Relaxed surfaces of Li4SrSi2S2 (P-3m1)

Miller indices refer to the conventional cell with roughly a = 4.0 Å, c = 12.5 Å. A slab's termination, or an adsorbate's site, needn't be the most stable one. Unless it was free, the lattice is the bulk crystal's, which may come from another functional.

A (0001) slab (4 Li, 2 S, 2 Si and 1 Sr atoms), relaxed in r2SCAN with the first 3 atoms held:
9
Lattice="3.9699 0 0 -1.9849 3.438 0 0 0 26.3356" pbc="T T F"
Li 1.985 1.146 11.657
Li 0 2.292 13.196
S 1.985 1.146 14.064
Li 0 2.292 7.665
Si 1.985 1.146 9.157
Si 0 2.292 10.197
Sr 0 0 15.913
S 0 2.292 17.79
Li 1.985 1.146 18.501

A (01-11) slab (16 Li, 8 S, 8 Si and 4 Sr atoms), relaxed in r2SCAN:
36
Lattice="3.9699 0 0 -1.9849 12.9394 0 0 0 28.3173" pbc="T T F"
Li 1.985 3.562 7.914
S 0 4.805 8.412
Si 1.985 1.021 9.045
Sr 1.985 6.885 8.965
Li 0 11.344 9.167
Li 0 2.585 9.434
S 0 8.983 9.664
Si 0 0.035 10.051
Li 1.985 10.102 10.661
Li 0 4.724 10.889
S 1.985 5.792 11.744
Si 0 1.678 11.917
Li 1.985 3.402 12.39
Sr 0 7.869 12.422
Li 1.985 12.204 12.598
S 1.985 9.906 13.165
Si 1.985 0.981 13.285
Li 0 11.038 14.099
Li 1.985 5.556 14.218
Si 1.985 2.673 15.032
S 0 6.687 15.153
Li 0 4.39 15.719
Li 1.985 0.252 15.927
Sr 1.985 8.724 15.895
Si 0 1.976 16.4
S 0 10.802 16.573
Li 1.985 11.869 17.428
Li 0 6.491 17.656
Si 0 3.619 18.267
S 1.985 7.61 18.653
Li 0 1.069 18.883
Li 1.985 5.249 19.15
Si 1.985 2.633 19.272
Sr 0 9.709 19.353
S 1.985 11.788 19.906
Li 1.985 0.092 20.403

A (01-12) slab (16 Li, 8 S, 8 Si and 4 Sr atoms), relaxed in r2SCAN with the first 13 atoms held:
36
Lattice="3.9699 0 0 0 14.2439 0 0 0 27.3901" pbc="T T F"
Li 0 0.48 11.922
Si 1.985 2.302 12.226
Li 1.985 6.953 12.28
S 0 8.266 12.864
Sr 1.985 10.441 12.974
S 0 12.617 13.083
Si 1.985 4.337 13.722
Li 1.985 13.93 13.668
Li 0 6.159 14.026
Li 1.985 2.14 14.933
Si 0 3.962 15.237
Li 0 8.613 15.29
S 1.985 9.926 15.875
Li 0 2.844 7.962
Si 1.985 1.335 8.173
Li 1.985 13.062 8.944
Si 0 0.619 9.361
Li 0 5.371 9.477
S 1.985 6.581 9.781
Sr 0 8.726 9.891
S 1.985 10.896 10
Si 0 2.687 10.727
Li 0 12.197 10.679
Li 1.985 4.485 11.004
Sr 0 12.158 16.059
S 1.985 0.085 16.171
Si 0 6.008 16.62
Li 0 1.357 16.798
Li 1.985 7.719 16.845
Li 0 3.735 17.848
Si 1.985 5.375 17.882
Li 1.985 10.627 18.437
S 0 11.837 18.946
Sr 1.985 13.963 19.182
S 0 1.859 19.28
Li 1.985 3.164 19.543

A (01-14) slab (20 Li, 10 S, 10 Si and 5 Sr atoms), relaxed in r2SCAN with the first 17 atoms held:
45
Lattice="3.9699 0 0 0 18.5669 0 0 0 27.1737" pbc="T T F"
S 1.985 11.377 12.32
Li 0 12.808 12.447
Si 1.985 17.362 12.544
Li 0 15.54 12.847
Sr 0 9.283 12.922
Li 0 3.027 12.996
Si 1.985 1.205 13.299
Li 0 5.758 13.396
S 1.985 7.19 13.524
S 0 13.923 14.63
Li 1.985 15.355 14.757
Si 0 1.342 14.854
Sr 1.985 11.83 15.232
Li 1.985 18.086 15.157
Li 1.985 5.574 15.306
Si 0 3.751 15.609
Li 1.985 8.305 15.706
S 1.985 6.092 7.708
Li 0 7.444 7.877
Li 0 13.369 8.112
Sr 0 4.043 8.192
Li 0 16.485 8.431
S 1.985 1.963 8.817
Si 1.985 14.803 8.851
Li 0 0.773 8.971
S 0 8.778 9.995
Li 1.985 10.088 10.149
Si 0 14.903 10.37
Sr 1.985 6.654 10.572
Li 1.985 0.459 10.689
Li 1.985 13.166 10.723
Li 1.985 3.158 11.018
Si 0 17.25 11.021
S 0 4.559 11.168
S 0 9.681 15.957
Li 0 17.86 16.874
S 1.985 16.598 16.981
Si 1.985 3.751 17.056
Li 0 7.691 17.495
Sr 0 14.538 17.593
Li 0 2.334 17.8
Si 1.985 6.1 17.838
Li 0 11.175 17.998
S 1.985 12.487 18.079
Si 0 4.911 18.486
